Relaxed structures: I41md TaP(001) on Pmn21 Cu2MgSiSe4(110)

6 cells of TaP(001) on 1 of Cu2MgSiSe4(110), with [010] along [001]; the film is strained by +4.6% and −2.1% in the plane and −0.7% along its normal. The learned potential PET-MAD placed the film on the substrate, for up to three pairs of terminations. DFT then relaxed up to 6 Å on each side of the interface, with the rest of the substrate held and the rest of the film rigid, and the same atoms of each slab alone.

The interface (20 Cu, 10 Mg, 30 P, 40 Se, 10 Si and 30 Ta atoms), relaxed in r2SCAN+rVV10:
140
Lattice="6.4949 0 0 0 10.4114 0 0 0 51.84" pbc="T T F"
Se 3.87 6.82 6.674
Se 0.899 9.459 7.245
Mg 6.12 7.321 7.698
Cu 3.121 8.767 7.729
Se 3.951 3.351 7.825
Se 0.945 5.288 8.425
Si 3.256 5.425 8.372
Cu 6.098 3.316 8.631
Se 4.296 10.219 9.155
Si 0.104 10.106 9.264
Se 0.978 1.758 9.673
Cu 3.428 2.023 9.703
Se 4.073 6.179 10.426
Cu 6.489 6.363 10.369
Se 0.73 8.609 10.907
Mg 3.321 8.623 10.923
Mg 0.078 2.631 11.898
Se 3.992 2.596 11.94
Cu 3.244 4.853 12.305
Se 0.858 5.069 12.309
Cu 6.491 9.427 13.045
Se 4.105 9.465 13.258
Si 3.304 1.177 13.601
Se 1.01 1.092 13.7
Se 4.258 5.825 14.254
Si 0.057 5.74 14.353
Se 0.858 7.864 14.697
Cu 3.244 7.901 14.909
Se 4.105 1.848 15.645
Cu 6.491 2.063 15.649
Se 0.745 4.321 16.015
Mg 3.325 4.285 16.056
Mg 0.078 8.65 17.04
Se 3.992 8.615 17.082
Cu 3.244 0.461 17.447
Se 0.858 0.676 17.451
Cu 6.491 5.034 18.187
Se 4.105 5.072 18.4
Si 3.304 7.195 18.743
Se 1.01 7.111 18.842
Se 4.258 1.432 19.396
Si 0.057 1.347 19.495
Se 0.858 3.471 19.839
Cu 3.244 3.509 20.051
Se 4.105 7.866 20.787
Cu 6.491 8.082 20.791
Se 0.745 10.339 21.156
Mg 3.325 10.304 21.198
Se 3.992 4.222 22.224
Mg 0.078 4.258 22.182
Cu 3.244 6.479 22.589
Se 0.858 6.695 22.593
Cu 6.491 0.641 23.329
Se 4.105 0.679 23.541
Si 3.304 2.803 23.885
Se 1.01 2.718 23.984
Se 4.258 7.451 24.538
Si 0.057 7.366 24.637
Se 0.858 9.489 24.98
Cu 3.244 9.527 25.193
Se 4.105 3.474 25.929
Cu 6.491 3.689 25.933
Mg 3.265 5.876 26.286
Se 0.692 5.956 26.341
Mg 0.109 0.167 27.238
Se 4.029 10.237 27.373
Cu 3.257 2.038 27.73
Se 0.937 2.563 27.818
Se 4.047 6.57 28.65
Cu 6.451 6.627 28.648
Se 1.002 8.764 28.788
Si 3.28 8.672 28.895
Se 4.29 3.426 29.383
Si 0.013 3.234 29.866
Se 0.572 5.335 30.74
Mg 3.575 1.504 30.88
Cu 3.692 5.406 30.89
Se 3.805 9.324 31.038
Cu 0.421 8.843 31.069
Se 0.502 1.435 31.174
Ta 2.189 5.346 33.017
Ta 5.335 5.373 32.991
Ta 2.08 8.844 33.108
Ta 5.434 8.824 33.157
Ta 2.145 1.885 33.309
Ta 5.356 1.865 33.278
P 0.494 3.67 33.937
P 0.517 7.049 33.934
P 3.75 7.088 33.929
P 3.752 0.124 34.007
P 3.767 3.67 33.968
P 0.507 0.123 34.051
Ta 2.135 0.145 35.936
Ta 5.378 0.144 35.934
Ta 2.132 3.638 35.893
Ta 5.38 3.637 35.895
Ta 2.134 7.088 35.876
Ta 5.381 7.09 35.874
P 0.509 1.899 36.839
P 3.755 1.898 36.839
P 0.508 5.365 36.824
P 3.757 5.367 36.827
P 0.509 8.811 36.837
P 3.757 8.813 36.836
Ta 0.509 0.153 38.693
Ta 3.756 0.153 38.693
Ta 0.509 3.624 38.693
Ta 3.756 3.624 38.693
Ta 0.509 7.094 38.693
Ta 3.756 7.094 38.693
P 2.134 1.888 39.63
P 5.381 1.888 39.63
P 2.134 5.359 39.63
P 5.381 5.359 39.63
P 2.134 8.829 39.63
P 5.381 8.829 39.63
Ta 0.51 1.878 41.527
Ta 3.758 1.878 41.527
Ta 0.51 5.349 41.527
Ta 3.758 5.349 41.527
Ta 0.51 8.819 41.527
Ta 3.758 8.819 41.527
P 2.136 0.142 42.456
P 5.384 0.142 42.456
P 2.136 3.612 42.456
P 5.384 3.612 42.456
P 2.136 7.083 42.456
P 5.384 7.083 42.456
Ta 2.139 1.875 44.364
Ta 5.386 1.875 44.364
Ta 2.139 5.345 44.364
Ta 5.386 5.345 44.364
Ta 2.139 8.816 44.364
Ta 5.386 8.816 44.364
P 0.512 0.139 45.272
P 3.76 0.139 45.272
P 0.512 3.609 45.272
P 3.76 3.609 45.272
P 0.512 7.08 45.272
P 3.76 7.08 45.272

The strained slab of I41md TaP(001) alone (30 P and 30 Ta atoms), relaxed in r2SCAN+rVV10:
60
Lattice="6.4949 0 0 0 10.4114 0 0 0 25.6" pbc="T T F"
Ta 2.139 1.893 6.693
Ta 5.387 1.893 6.693
Ta 2.139 5.363 6.693
Ta 5.387 5.363 6.693
Ta 2.139 8.834 6.693
Ta 5.387 8.834 6.693
P 0.515 0.158 7.456
P 3.763 0.158 7.456
P 0.515 3.628 7.456
P 3.763 3.628 7.456
P 0.515 7.099 7.456
P 3.763 7.099 7.456
Ta 2.139 0.158 9.39
Ta 5.387 0.158 9.39
Ta 2.139 3.628 9.39
Ta 5.387 3.628 9.39
Ta 2.139 7.099 9.39
Ta 5.387 7.099 9.39
P 0.516 1.893 10.324
P 3.763 1.893 10.324
P 0.516 5.364 10.324
P 3.763 5.364 10.324
P 0.516 8.834 10.324
P 3.763 8.834 10.324
Ta 0.516 0.158 12.184
Ta 3.763 0.158 12.184
Ta 0.516 3.629 12.184
Ta 3.763 3.629 12.184
Ta 0.516 7.099 12.184
Ta 3.763 7.099 12.184
P 2.14 1.893 13.121
P 5.388 1.893 13.121
P 2.14 5.363 13.121
P 5.388 5.363 13.121
P 2.14 8.834 13.121
P 5.388 8.834 13.121
Ta 0.517 1.883 15.018
Ta 3.765 1.883 15.018
Ta 0.517 5.354 15.018
Ta 3.765 5.354 15.018
Ta 0.517 8.824 15.018
Ta 3.765 8.824 15.018
P 2.143 0.147 15.947
P 5.391 0.147 15.947
P 2.143 3.617 15.947
P 5.391 3.617 15.947
P 2.143 7.088 15.947
P 5.391 7.088 15.947
Ta 2.146 1.879 17.855
Ta 5.393 1.879 17.855
Ta 2.146 5.35 17.855
Ta 5.393 5.35 17.855
Ta 2.146 8.82 17.855
Ta 5.393 8.82 17.855
P 0.519 0.143 18.763
P 3.766 0.143 18.763
P 0.519 3.614 18.763
P 3.766 3.614 18.763
P 0.519 7.084 18.763
P 3.766 7.084 18.763
